Relaxed structures: CrHf on amorphous HfO2

The learned potential PET-MAD made the oxide and the electrode by melting and quenching. DFT then relaxed the atoms toward forces of 0.1 eV/Å.

A periodic stack of oxide and electrode (Cr36Hf77O84), relaxed in r2SCAN:
197
Lattice="10.5 0 0 0 10.5 0 0 0 26.2849" pbc="T T T"
Hf 1.813 0.504 0.065
O 8.849 3.038 0.145
O 10.39 10.025 0.089
Hf 3.891 5.598 0.163
Hf 5.363 0.16 0.383
Hf 6.844 7.058 0.837
O 6.88 9.282 0.892
O 1.217 2.228 1.108
O 0.16 7.813 1.19
O 5.57 5.615 1.466
O 0.655 4.69 1.596
O 3.435 4.26 1.692
O 8.989 0.816 1.839
O 3.203 6.876 1.791
O 4.451 9.542 1.871
O 1.74 10.021 1.908
O 8.493 6.537 2.051
Hf 10.244 9.625 2.143
O 5.903 1.133 2.207
Hf 10.465 6.273 2.491
Hf 1.929 3.35 2.703
O 6.346 7.641 2.772
Hf 3.015 8.632 2.941
Hf 6.538 9.632 3.013
Hf 4.42 5.593 3.146
O 8.641 8.885 3.267
O 2.791 1.705 3.613
O 1.057 7.677 3.582
Hf 9.044 1.838 3.659
Hf 4.793 1.756 3.766
O 0.188 3.065 3.809
O 5.056 3.775 3.925
O 10.375 0.216 4.003
O 2.513 4.893 4.011
O 9.504 5.583 4.101
Hf 7.922 6.965 4.075
O 4.066 7.371 4.227
O 7.651 0.489 4.441
O 5.079 10.316 4.36
O 7.961 3.268 4.47
O 6.266 5.926 4.694
O 2.28 9.558 4.802
O 6.894 8.552 5.181
Hf 1.452 0.893 5.334
Hf 8.968 9.626 5.374
O 9.468 7.72 5.455
Hf 6.337 3.997 5.649
Hf 9.775 4.15 5.582
O 5.632 2.006 5.673
Hf 1.08 7.942 5.662
O 9.993 1.955 5.917
O 2.479 2.684 6.014
Hf 5.064 7.323 5.999
Hf 2.641 4.889 6.072
Hf 6.165 0.09 6.173
O 0.723 5.617 6.194
O 0.288 9.774 6.341
O 8.073 4.831 6.421
O 4.626 5.264 6.462
O 2.846 7.178 6.536
O 4.96 9.129 6.844
O 8.009 10.213 7.05
Hf 10.15 2.052 8.036
Hf 2.661 2.596 8.052
Cr 0.267 9.659 8.296
Hf 0.773 4.964 8.418
Hf 7.841 4.566 8.451
Hf 2.555 8.021 8.528
Hf 4.824 5.114 8.685
Cr 5.254 9.363 8.7
Cr 1.595 0.259 9.195
Hf 5.936 2.132 9.155
Hf 8.005 10.376 9.156
Cr 3.751 10.497 9.526
Cr 8.596 2.459 10.078
Hf 7.144 7.379 10.134
Cr 4.563 7.783 10.219
Cr 0.82 2.869 10.359
Hf 9.642 5.256 10.742
Hf 2.579 5.802 10.704
Hf 0.254 8.411 10.738
Cr 10.179 0.91 10.841
Hf 3.664 2.717 10.844
Hf 6.537 4.57 11.208
Cr 2.924 8.903 11.258
Hf 5.425 10.37 11.452
Cr 7.503 1.589 11.693
Cr 1.914 0.552 11.765
Cr 1.467 2.797 12.44
Hf 8.262 9.52 12.44
Cr 5.732 2.416 12.77
Hf 9.193 3.262 12.752
Cr 2.71 7.292 12.8
Hf 5.458 7.464 12.84
Hf 8.431 6.563 13.003
Cr 10.064 0.785 13.201
Hf 3.977 4.544 13.262
Hf 0.911 5.4 13.256
Cr 3.787 1.746 13.424
Hf 0.542 8.817 13.77
Hf 3.471 9.57 13.985
Cr 1.673 1.294 14.072
Cr 6.005 0.37 14.15
Hf 6.777 4.525 14.504
Cr 7.808 1.909 14.741
Cr 6.933 8.857 14.803
Cr 8.68 10.367 15.133
Cr 8.907 7.78 15.244
Cr 10.065 2.499 15.334
Cr 5.124 2.668 15.286
Cr 9.445 4.526 15.269
Hf 3.525 6.688 15.405
Hf 2.107 3.627 15.595
Cr 0.815 0.25 15.714
Cr 3.667 0.864 15.902
Cr 6.215 6.85 15.872
Hf 0.636 6.548 16.011
Cr 5.039 9.039 16.12
Cr 6.41 0.872 16.422
Cr 10.123 9.176 16.457
Cr 5.085 4.953 16.729
Cr 8.226 5.944 16.697
Hf 2.41 9.047 17.093
Cr 4.375 2.792 17.216
Hf 9.246 1.075 17.566
Hf 7.045 3.296 17.638
Hf 7.516 8.918 17.625
Cr 4.639 0.18 17.667
Hf 10.204 4.157 17.784
Hf 1.856 1.683 17.921
Hf 2.822 5.153 18.129
Cr 7.046 6.15 18.241
Hf 4.86 7.677 18.369
O 8.574 0.001 19.32
O 6.69 2.779 19.687
O 0.199 5.063 19.689
O 6.32 9.075 19.684
Hf 6.659 0.666 19.757
Hf 4.459 2.92 19.779
O 7.627 6.665 20.049
O 2.571 1.902 20.158
O 3.052 4.541 20.166
O 4.827 6.983 20.328
Hf 1.153 3.383 20.413
Hf 10.178 0.019 20.529
O 4.887 0.976 20.834
O 1.595 9.907 20.795
Hf 9.349 6.071 20.892
O 10.36 1.957 21.101
O 9.969 8.394 21.163
O 5.406 4.188 21.275
Hf 6.468 7.786 21.341
O 8.736 4.286 21.442
Hf 3.158 0.439 21.614
O 7.346 1.329 21.703
Hf 4.125 5.668 21.713
Hf 7.071 3.316 21.897
Hf 1.417 8.205 21.954
O 2.312 6.444 22.1
O 1.196 3.564 22.444
O 7.085 9.384 22.437
O 9.838 0.151 22.588
O 8.072 7.006 22.568
O 3.217 9.109 22.602
O 10.445 6.188 22.684
O 5.104 7.142 22.87
Hf 10.2 2.188 23.139
O 2.878 1.494 23.211
Hf 9.011 8.851 23.243
O 3.546 4.493 23.286
Hf 6.789 0.591 23.601
O 5.704 2.406 23.625
O 7.292 4.537 23.588
Hf 1.541 5.166 23.668
O 0.634 8.653 23.665
O 8.304 2.131 23.954
O 10.053 4.031 24.189
Hf 8.874 5.814 24.164
Hf 3.83 2.822 24.419
Hf 4.1 8.265 24.361
O 8.251 10.145 24.636
O 5.282 9.925 24.662
O 2.66 6.72 24.945
O 9.181 7.708 24.924
O 0.348 1.637 25.06
Hf 7.016 3.569 25.299
O 2.223 3.928 25.327
O 0.323 5.85 25.413
O 2.484 9.224 25.543
O 5.06 4.045 25.642
Hf 0.773 7.868 25.558
O 5.146 7.219 25.803
O 6.79 1.429 25.866
O 7.679 5.518 25.86
Hf 8.899 1.005 26.022
O 3.683 1.319 26.039
Hf 0.299 3.686 26.14

A periodic stack of oxide and electrode (Cr36Hf77O84), relaxed in r2SCAN:
197
Lattice="10.5 0 0 0 10.5 0 0 0 25.6595" pbc="T T T"
O 1.065 0.936 0.138
O 6.851 8.868 0.087
Hf 7.71 0.206 0.308
Hf 5.461 3.129 0.279
O 9.488 8.069 0.297
O 4.666 1.229 0.667
O 7.353 2.15 0.704
Hf 2.646 7.401 0.918
O 1.196 5.767 0.992
O 3.978 9.05 0.996
O 9.394 0.031 1.362
O 3.884 3.454 1.488
O 7.04 6.834 1.733
Hf 5.691 8.395 1.808
O 9.968 3.169 1.917
O 6.2 4.113 1.949
O 4.278 6.654 1.87
Hf 0.398 1.311 2.043
O 6.605 10.22 2.062
O 2.407 0.693 2.205
O 1.597 8.469 2.255
Hf 10.001 8.6 2.271
O 9.604 6.566 2.554
Hf 7.754 2.952 2.654
Hf 0.164 4.927 2.704
Hf 4.253 1.517 2.814
Hf 4.407 4.868 2.838
O 6.197 1.769 3.437
O 2.322 5.32 3.383
O 8.376 8.681 3.37
O 0.189 10.313 3.434
O 8.488 4.602 3.585
Hf 7.702 6.561 3.692
O 8.642 1.438 3.759
O 5.988 8.382 3.89
O 0.939 2.175 4.028
O 3.826 3.135 3.987
Hf 2.047 9.608 3.991
Hf 7.236 10.386 4.02
O 3.976 10.412 4.08
O 5.801 5.54 4.207
O 0.614 7.929 4.431
O 3.164 7.997 4.727
O 0.482 4.809 4.808
Hf 1.91 6.464 5.068
Hf 2.163 3.321 5.161
Hf 10.095 1.137 5.286
O 8.765 6.875 5.348
Hf 4.837 8.756 5.621
O 8.678 10.02 5.591
O 0.91 10.056 5.869
O 6.186 10.38 5.855
O 3.094 4.996 6.089
Hf 9.939 8.434 6.117
O 3.08 1.889 6.202
O 9.296 2.946 6.2
Hf 5.434 4.933 6.206
Hf 9.465 5.051 6.265
O 5.743 2.921 6.366
O 7.451 4.897 6.379
O 5.03 6.991 6.535
O 0.605 6.632 6.647
O 3.772 9.836 6.922
Hf 4.846 1.238 7.084
Hf 7.518 2.915 7.553
Hf 7.745 10.276 7.557
Cr 2.067 2 7.778
Cr 10.411 2.332 7.772
Cr 0.397 0.142 7.876
Hf 2.983 4.557 8.291
Cr 7.532 5.574 8.254
Hf 5.17 6.874 8.622
Hf 0.217 6.742 8.651
Cr 8.13 7.62 9.05
Hf 3.548 9.712 8.95
Cr 9.721 9.254 9.173
Cr 5.32 3.904 9.267
Cr 9.028 4.751 9.376
Cr 6.323 9.014 9.48
Cr 3.373 1.963 9.552
Cr 1.192 0.77 9.829
Hf 5.951 1.136 10.031
Hf 0.804 3.679 10.002
Hf 9.054 1.378 10.101
Cr 7.32 3.562 10.159
Cr 1.286 8.971 10.269
Hf 2.248 6.415 10.749
Cr 4.57 5.267 10.771
Hf 7.004 6.196 10.937
Cr 3.299 3.554 11.244
Hf 9.907 6.902 11.567
Hf 4.711 8.158 11.594
Hf 7.69 9.163 11.571
Cr 2.651 9.997 11.682
Cr 1.772 1.846 11.826
Hf 8.948 3.991 12.238
Hf 10.426 10.238 12.236
Hf 5.807 3.503 12.491
Cr 1.166 4.285 12.743
Cr 1.863 8.145 12.85
Hf 4.757 0.509 12.905
Hf 7.75 1.227 13.127
Hf 3.604 5.599 13.376
Cr 0.916 6.243 13.735
Hf 6.844 6.52 13.948
Hf 3.057 2.71 14.035
Hf 10.448 2.3 14.089
Hf 9.573 8.234 14.278
Hf 2.038 10.322 14.415
Cr 9.496 5.22 14.558
Cr 7.456 3.608 14.743
Hf 4.03 8.161 14.723
Cr 5.776 2.013 15.012
Hf 6.572 9.535 15.204
Cr 5.404 4.568 15.266
Cr 1.365 4.386 15.397
Cr 9.736 0.266 15.571
Cr 4.245 0.868 15.838
Cr 1.902 7.031 15.802
Cr 7.752 1.251 15.986
Cr 3.386 5.41 16.111
Cr 8.234 7.21 16.262
Cr 0.68 9.053 16.252
Cr 3.846 3.214 16.408
Cr 10.311 5.944 16.412
Cr 7.75 5.335 16.465
Hf 1.63 1.674 16.67
Hf 9.325 3.137 16.762
Hf 5.649 6.999 17.149
Hf 3.174 9.357 17.542
Hf 8.555 9.524 17.492
Hf 5.977 3.706 17.685
Hf 1.79 4.721 18.158
Cr 0.773 10.14 18.197
Hf 0.261 7.649 18.326
O 9.502 2.723 18.771
O 1.866 2.706 18.866
Hf 3.676 1.669 18.98
O 5.75 2.123 19.109
Hf 8.736 4.941 19.234
O 7.479 9.978 19.174
Hf 7.824 1.557 19.319
O 5.121 7.653 19.287
O 4.148 10.216 19.318
O 5.321 4.687 19.585
O 1.149 0.408 19.971
O 2.503 5.694 19.977
O 7.735 6.468 19.953
O 0.201 4.472 20.12
Hf 5.849 9.469 20.08
Hf 0.366 2.284 20.258
O 7.651 3.51 20.256
O 10.235 7.339 20.354
Hf 4.346 6.159 20.493
O 9.198 1.223 20.96
Hf 5.742 3.163 20.997
Hf 0.543 9.261 20.987
O 6.537 0.914 21.114
O 3.847 2.275 21.091
Hf 0.9 5.95 21.385
O 2.02 7.908 21.417
Hf 8.24 7.199 21.685
O 6.508 8.598 21.782
O 4.479 4.553 21.961
O 9.316 8.994 22.042
O 1.19 2.367 22.096
O 9.412 5.523 22.178
O 4.332 7.112 22.449
O 6.851 5.737 22.535
Hf 7.926 1.187 22.637
O 6.791 2.902 22.797
Hf 2.99 3.098 22.804
O 1.923 4.916 22.768
O 1.051 9.898 22.977
O 9.246 2.625 23.381
Hf 8.211 4.379 23.41
O 0.628 7.113 23.445
Hf 2.633 8.1 23.362
Hf 5.105 5.546 23.694
O 8.136 7.808 23.797
Hf 5.97 8.823 23.771
Hf 0.54 1.579 23.93
O 4.069 9.464 23.948
O 6.752 0.205 24.01
O 2.778 1.437 23.982
Hf 10.037 8.805 24.064
O 9.282 0.251 24.277
O 4.295 3.774 24.38
O 1.045 3.407 24.639
Hf 0.917 5.338 24.679
O 2.936 6.484 24.705
O 5.748 7.074 24.819
O 6.745 4.734 24.931
O 9.3 5.371 24.912
O 1.802 8.826 25.202
Hf 7.793 6.752 25.526
Hf 3.007 0.157 25.586

A periodic stack of oxide and electrode (Cr36Hf77O84), relaxed in r2SCAN:
197
Lattice="10.5 0 0 0 10.5 0 0 0 25.463" pbc="T T T"
Hf 2.325 10.48 0.081
O 0.81 1.416 0.201
O 6.367 1.367 0.154
Hf 5.477 10.075 0.354
O 6.888 8.606 0.686
O 7.915 3.154 0.891
O 2.505 3.859 1.067
O 6.951 5.953 1.083
O 9.37 6.742 1.054
O 3.867 0.647 1.159
O 4.875 3.367 1.368
Hf 9.533 1.487 1.458
O 4.306 6.898 1.537
O 10.147 3.61 1.599
Hf 0.227 8.162 1.678
O 1.781 6.745 1.752
O 1.929 9.551 1.809
O 9.76 9.913 1.759
Hf 6.436 2.241 2.116
Hf 8.451 4.908 2.079
Hf 6.198 7.573 2.397
O 5.163 9.425 2.385
O 7.839 0.896 2.589
Hf 3.328 3.163 2.78
O 2.228 1.504 2.912
Hf 3.384 10.218 3.042
O 7.161 3.727 3.251
Hf 3.193 6.68 3.304
O 10.191 1.381 3.417
O 4.867 1.771 3.463
O 7.317 6.114 3.502
O 7.728 8.594 3.542
O 9.777 5.474 3.596
O 10.366 8.188 3.756
O 4.039 4.728 3.945
Hf 9.079 10.097 3.89
O 2.638 8.486 3.962
O 5.035 7.258 4.114
O 1.8 3.505 4.475
Hf 8.766 7.116 4.584
Hf 1.213 1.479 4.706
O 1.911 6.104 4.904
O 3.037 0.472 5.017
Hf 6.549 4.865 4.994
Hf 0.073 4.604 5.235
O 0.41 10.149 5.358
O 8.316 0.559 5.549
Hf 4.832 1.269 5.497
O 6.232 2.929 5.64
O 8.456 4.4 5.599
Hf 1.239 8.097 5.62
O 5.545 9.869 5.803
O 10.349 2.514 6.001
Hf 3.16 4.629 6.002
O 7.207 6.852 5.979
O 10.181 6.505 6.138
Hf 5.217 7.917 6.068
Hf 8.165 2.42 6.309
O 5.011 5.565 6.303
O 3.787 2.79 6.441
O 3.206 8.022 6.427
O 1.321 4.431 6.937
Hf 9.758 10.295 7.167
Hf 8.365 7.56 7.703
Hf 6.563 10.373 7.699
Hf 5.443 2.577 7.996
Hf 0.444 2.778 8.13
Hf 0.641 5.935 8.271
Hf 5.643 5.749 8.375
Hf 2.927 7.939 8.467
Cr 3.743 0.008 8.905
Cr 8.007 1.847 8.936
Cr 0.396 8.64 8.931
Hf 8.487 4.404 9.021
Cr 1.007 0.138 9.342
Hf 5.603 8.349 9.767
Hf 3.19 5.195 10.019
Hf 8.471 9.634 9.981
Hf 2.787 2.09 10.225
Cr 7.523 6.607 10.155
Cr 9.867 1.549 10.255
Cr 9.708 6.955 10.377
Hf 5.839 3.719 10.462
Hf 5.719 0.781 10.592
Cr 3.17 9.73 10.675
Cr 1.414 7.12 10.815
Hf 0.383 4.351 11.02
Cr 8.336 2.761 11.245
Cr 3.43 7.535 11.562
Cr 8.126 5.08 11.768
Hf 0.442 9.385 11.815
Cr 8.046 7.731 12.074
Cr 3.395 3.474 12.282
Hf 5.455 5.836 12.255
Hf 0.779 1.814 12.56
Cr 2.572 5.741 12.768
Hf 5.679 8.805 12.851
Hf 8.455 0.588 12.951
Hf 3.609 0.767 13.08
Hf 6.18 2.725 13.204
Hf 10.416 6.593 13.229
Hf 9.063 3.766 13.83
Cr 1.527 4.15 13.801
Hf 2.622 8.493 13.989
Cr 7.261 6.314 14.087
Cr 8.294 8.473 14.108
Cr 4.036 4.246 14.415
Cr 0.757 10.471 14.357
Cr 6.275 0.093 14.677
Cr 4.362 6.407 14.684
Cr 6.259 4.339 15.195
Cr 2.038 6.104 15.276
Cr 0.191 8.436 15.317
Cr 9.934 1.672 15.364
Cr 7.414 1.929 15.493
Hf 2.28 2.127 15.478
Cr 6.493 8.445 15.547
Cr 8.74 10.365 15.527
Cr 4.158 10.456 15.617
Cr 5.115 2.212 15.926
Hf 9.092 6.243 15.881
Cr 0.602 4.258 16.049
Cr 8.265 3.772 16.658
Cr 0.972 7.117 17.012
Hf 3.529 7.999 16.966
Hf 0.971 10.19 16.955
Hf 3.589 4.576 17.073
Hf 6.218 6.169 17.064
Cr 0.173 2.948 17.391
Hf 8.589 8.718 17.462
Hf 6.082 10.481 17.537
Cr 6.432 3.064 17.645
Hf 8.768 1.243 17.985
O 10.227 10.157 18.674
O 0.995 6.685 18.907
O 3.648 8.106 19.048
O 3.098 4.476 19.127
O 6.346 6.544 19.131
O 0.727 3.051 19.239
O 8.758 8.102 19.466
O 5.601 10.133 19.639
O 6.526 2.897 19.703
Hf 7.409 4.795 19.73
Hf 4.221 6.274 19.737
Hf 0.232 8.325 19.735
Hf 1.051 4.928 19.864
Hf 3.513 9.967 19.861
Hf 0.586 1.206 20.046
O 9.419 5.201 20.037
O 2.959 1.442 20.056
O 9.014 1.445 20.122
Hf 4.455 3.103 20.076
Hf 6.861 8.28 20.177
O 1.482 9.708 20.572
Hf 6.982 1.13 20.735
O 5.368 4.886 20.891
O 2.596 6.007 20.992
O 5.088 7.62 21.263
O 7.557 6.652 21.43
O 5.128 1.736 21.467
O 7.451 9.699 21.506
O 10.488 7.464 21.709
O 7.782 4.174 21.806
O 1.075 1.837 21.882
O 3.343 3.528 21.902
O 0.582 4.709 21.912
O 3.823 9.996 21.898
Hf 9.281 5.644 22.047
Hf 3.166 1.48 22.367
O 7.65 1.494 22.707
Hf 6.311 5.38 22.694
O 9.953 10.306 22.666
Hf 2.353 5.159 22.799
Hf 4.574 8.468 23.009
Hf 0.605 8.693 23.215
O 2.703 7.494 23.271
Hf 8.023 10.062 23.421
O 1.762 0.003 23.562
Hf 0.156 1.486 23.645
O 5.996 7.04 23.833
O 6.041 9.716 23.845
O 8.178 5.509 23.853
O 1.987 3.243 24.017
O 5.915 3.767 24
O 9.069 8.34 24.016
O 3.864 1.496 24.248
O 9.729 3.252 24.173
Hf 7.657 2.723 24.336
O 3.759 5.338 24.39
O 1.185 5.78 24.589
O 8.866 0.914 24.864
Hf 4.074 3.382 25
Hf 7.78 7.075 25.098
O 3.84 8.931 25.066
O 1.129 8.504 25.195
Hf 2.858 6.99 25.436
Hf 0.784 4.033 25.457

A periodic stack of oxide and electrode (Cr36Hf77O84), relaxed in r2SCAN:
197
Lattice="10.5 0 0 0 10.5 0 0 0 25.6871" pbc="T T T"
O 9.775 0.067 0.176
O 5.129 0.372 0.203
Hf 3.415 6.961 0.338
Hf 3.448 1.807 0.528
Hf 7.471 6.952 0.6
O 1.436 1.356 0.654
O 8.878 2.614 0.894
O 7.506 10.221 0.961
O 9.21 5.777 1.101
O 4.229 5.353 1.238
O 1.644 6.231 1.199
O 5.469 7.596 1.19
O 3.131 8.859 1.228
Hf 6.947 1.724 1.27
O 6.777 5.083 1.429
O 5.183 2.718 1.463
Hf 5.191 9.558 1.754
O 0.722 9.339 1.899
O 2.742 3.225 2.024
Hf 9.228 9.649 2.163
O 3.666 0.647 2.294
Hf 8.747 4.176 2.324
O 7.84 8.044 2.393
Hf 1.867 5.01 2.806
O 0.132 3.712 2.853
O 6.2 0.323 2.995
O 7.433 2.721 2.963
Hf 5.431 5.376 3.036
Hf 2.32 9.75 3.117
O 9.512 0.636 3.485
Hf 3.66 2.327 3.602
O 3.494 6.017 3.62
O 7.565 5.306 3.716
O 4.326 9.134 3.659
O 1.841 1.019 3.923
O 5.169 3.718 4.112
O 0.766 6.042 4.087
O 9.591 8.61 4.099
Hf 7.751 7.311 4.294
Hf 0.33 2.321 4.42
O 5.74 6.915 4.374
O 2.304 3.519 4.569
O 2.049 8.47 4.69
Hf 7.052 3.046 4.977
Hf 5.705 10.319 4.958
Hf 3.891 7.525 5.054
O 4.382 1.315 5.302
O 7.409 1.06 5.356
Hf 0.347 7.465 5.41
O 7.28 8.991 5.399
Hf 9.088 10.246 5.417
O 8.949 6.644 5.721
O 10.408 1.151 6.031
O 0.287 3.614 6.044
O 4.775 8.905 6.262
Hf 2.175 4.508 6.44
O 7.085 4.513 6.426
Hf 9.165 4.785 6.523
O 3.293 6.321 6.55
O 10.214 9.037 6.638
O 0.667 5.977 6.829
Cr 7.265 1.024 7.386
Hf 4.34 1.719 7.422
Hf 10.477 2.332 7.846
Hf 6.22 9.098 7.781
Cr 7.18 2.907 7.923
Hf 6.515 5.445 8.267
Hf 9.72 9.664 8.537
Hf 3.597 6.471 8.67
Cr 2.432 3.482 8.922
Hf 0.548 5.718 8.872
Cr 4.651 3.782 8.977
Cr 8.825 4.302 9.333
Cr 5.873 1.011 9.362
Cr 8.576 1.376 9.608
Hf 8.465 7.299 9.636
Hf 3.661 9.644 9.584
Cr 5.74 7.633 9.942
Cr 6.618 3.195 10.143
Cr 0.833 3.425 10.325
Cr 6.841 9.506 10.5
Cr 4.997 5.197 10.716
Hf 0.975 8.124 10.686
Hf 0.996 0.769 10.762
Cr 2.302 5.223 11.004
Cr 7.674 5.402 11.03
Hf 3.873 2.378 11.156
Cr 9.082 10.411 11.169
Cr 10.269 5.566 11.363
Cr 3.63 7.257 11.376
Hf 9.093 2.902 11.727
Cr 4.905 9.566 11.784
Hf 6.729 1.177 11.968
Cr 2.682 9.451 12.209
Cr 6.428 4.036 12.404
Hf 6.194 7.021 12.591
Hf 8.994 8.216 12.56
Hf 1.349 3.289 13.011
Hf 3.88 5.048 13.193
Cr 0.7 9.882 13.254
Hf 1.264 6.802 13.423
Cr 9.291 0.773 13.528
Hf 8.979 5.211 13.695
Cr 3.927 8.1 13.682
Cr 5.306 2.52 13.781
Hf 3.511 0.658 14.008
Hf 6.595 9.949 14.281
Cr 7.541 2.533 14.398
Cr 9.706 2.738 14.672
Cr 2.162 8.98 14.981
Cr 9.971 9.232 14.998
Hf 6.244 4.819 15.119
Cr 0.924 1.301 15.19
Cr 5.443 7.626 15.195
Cr 0.862 4.248 15.419
Hf 7.968 7.487 15.518
Cr 5.406 1.341 15.807
Hf 3.424 3.319 15.801
Hf 3.274 6.355 15.872
Cr 0.376 7.238 16.067
Cr 4.167 9.215 16.092
Hf 8.697 0.998 16.532
Cr 0.989 10.123 16.509
Hf 8.842 4.621 16.903
Cr 0.75 2.505 17.055
Hf 3.269 0.835 17.543
Hf 6.187 2.965 17.519
Hf 5.934 6.524 17.522
Hf 6.318 9.747 17.485
Hf 1.333 5.23 17.617
Hf 9.467 8.405 17.809
Hf 2.298 8.33 17.992
O 9.73 1.748 18.245
O 8.139 4.118 18.908
Hf 0.443 0.372 19.149
O 0.573 8.743 19.3
O 5.858 5.902 19.548
Hf 8.211 2.119 19.603
O 6.144 2.549 19.569
O 3.858 0.748 19.662
O 1.711 5.708 19.695
O 6.207 9.44 19.662
O 3.379 8.052 19.841
Hf 3.866 5.993 19.946
O 8.692 7.504 19.93
O 3.541 4.019 19.992
O 9.024 10.416 20.192
Hf 0.222 6.992 20.295
Hf 1.335 3.622 20.353
Hf 7.771 5.512 20.478
Hf 4.372 9.584 20.668
Hf 4.529 2.414 20.755
O 10.11 2.537 20.796
O 9.77 5.278 20.844
Hf 7.614 8.896 21.045
O 1.002 0.37 21.215
O 7.66 1.444 21.522
O 2.611 2.527 21.624
O 7.101 6.93 21.817
O 0.86 7.7 21.929
Hf 9.674 0.773 22.047
O 3.879 6.409 21.975
O 7.83 4.22 22.101
O 1.284 4.571 22.201
O 5.733 8.958 22.191
O 4.505 0.82 22.264
O 5.218 3.371 22.418
O 3.065 9.368 22.355
O 8.714 9.529 22.684
Hf 2.258 0.861 22.76
Hf 9.829 4.449 22.855
Hf 2.426 7.535 23.023
Hf 6.976 2.526 23.083
Hf 3.006 4.154 23.383
Hf 5.775 6.928 23.375
O 9.201 2.335 23.492
O 9.689 6.219 23.577
O 0.476 0.351 23.771
O 6.819 0.527 23.908
Hf 4.983 10.038 23.89
O 1.73 2.571 23.955
O 4.554 5.476 24.209
O 2.175 5.833 24.338
O 4.165 8.045 24.313
O 3.035 0.211 24.637
O 6.678 8.412 24.619
O 6.897 5.83 24.679
Hf 8.24 9.682 24.682
O 1.399 8.08 24.794
O 3.977 3.164 24.874
O 10.476 4.233 24.923
O 6.787 2.868 25.076
Hf 10.44 2.233 25.217
Hf 0.103 6.296 25.34
Hf 5.538 4.369 25.602
O 9.137 8.03 25.633
Hf 1.261 9.904 25.626
